Relaxed structures: HfB2 on ZnS(001)

The contact is strained to fit the semiconductor's face, in one or more orientations, and the learned potential PET-MAD chose the terminations. DFT then relaxed each cell, with the semiconductor's middle held.

A periodic cell with two interfaces (B40Hf25S29Zn24), relaxed in r2SCAN:
118
Lattice="3.8099 3.8099 0 -7.6198 3.8099 0 -0.3312 0.2268 39.4235" pbc="T T T"
S 0 1.905 0.673
S -3.81 5.715 0.673
S 0 5.715 0.673
Zn -1.905 1.905 2.021
Zn -5.715 5.715 2.021
Zn -1.905 5.715 2.021
S -5.715 3.81 3.368
S -1.905 3.81 3.368
S 1.905 3.81 3.368
Zn -3.81 3.81 4.715
Zn 0 3.81 4.715
Zn -3.81 7.62 4.715
S 0.04 1.886 6.032
S -0.049 5.732 6.041
S -3.837 5.714 6.079
Zn -1.905 1.802 7.305
Zn -1.949 5.753 7.433
Zn -5.734 5.763 7.494
S -1.792 3.759 8.601
S 1.984 3.85 8.728
S -5.703 3.807 8.926
Zn -3.63 3.578 9.881
Zn 0.108 3.788 9.988
Zn -6.439 3.883 11.165
S -0.048 5.595 11.601
S -0.689 2.373 11.704
S 2.378 3.14 11.776
S -3.097 4.823 11.755
Hf -2.495 2.977 13.432
Hf 0.56 3.734 13.443
Hf -0.221 0.676 13.515
Hf -4.813 5.248 13.52
Hf -1.751 6.029 13.473
B -1.996 1.205 15.138
B -4.273 3.48 15.141
B -1.229 4.248 15.127
B 1.045 1.973 15.154
B -0.731 2.478 15.17
B 2.315 3.229 15.193
B -6.066 3.986 15.195
B -3.013 4.748 15.175
B 0.039 5.514 15.157
B -3.523 6.527 15.156
Hf -0.223 0.693 16.892
Hf -2.506 2.978 16.883
Hf 0.54 3.742 16.889
Hf -4.794 5.258 16.895
Hf -1.742 6.02 16.885
B -1.998 1.202 18.619
B 1.05 1.964 18.62
B -0.73 2.469 18.624
B 2.317 3.229 18.625
B -4.283 3.485 18.618
B -6.065 3.989 18.628
B -1.236 4.249 18.617
B -3.015 4.752 18.624
B 0.033 5.515 18.625
B -3.521 6.534 18.62
Hf -0.224 0.692 20.352
Hf -2.509 2.976 20.352
Hf 0.54 3.737 20.352
Hf -4.794 5.264 20.351
Hf -1.746 6.024 20.353
B -1.998 1.201 22.083
B 1.048 1.964 22.082
B -0.731 2.467 22.08
B 2.315 3.23 22.077
B -4.283 3.485 22.081
B -6.066 3.988 22.073
B -1.237 4.249 22.082
B -3.016 4.75 22.076
B 0.032 5.515 22.078
B -3.522 6.534 22.081
Hf -0.225 0.694 23.806
Hf -2.508 2.973 23.819
Hf 0.537 3.741 23.817
Hf -4.796 5.259 23.797
Hf -1.742 6.018 23.807
B 1.039 1.976 25.543
B -0.736 2.473 25.546
B 2.309 3.234 25.516
B -4.275 3.477 25.541
B -6.069 3.985 25.501
B -3.014 4.745 25.515
B 0.035 5.511 25.548
B -3.53 6.526 25.535
B -1.991 1.199 25.577
B -1.24 4.255 25.58
Hf -0.192 0.681 27.21
Hf -4.816 5.247 27.16
Hf -1.765 6.05 27.199
Hf -2.525 2.975 27.272
Hf 0.534 3.73 27.272
S 2.397 3.152 28.907
S -3.161 4.776 28.927
S -0.576 2.318 29.141
S -0.078 5.537 29.099
Zn -2.012 5.912 30.552
Zn -2.266 2.172 30.728
Zn 1.31 2.197 30.668
S -6.043 4.026 31.864
S -2.209 4.064 32.061
S 1.542 4.063 32.077
Zn -0.309 0.213 33.346
Zn -4.16 4.049 33.345
Zn -0.338 4.038 33.42
S -4.141 2.132 34.709
S -0.331 2.132 34.709
S -4.141 5.942 34.709
Zn -2.236 2.132 36.056
Zn 1.574 2.132 36.056
Zn -2.236 5.942 36.056
S -6.046 4.037 37.403
S -2.236 4.037 37.403
S 1.574 4.037 37.403
Zn -0.331 0.227 38.75
Zn -4.141 4.037 38.75
Zn -0.331 4.037 38.75
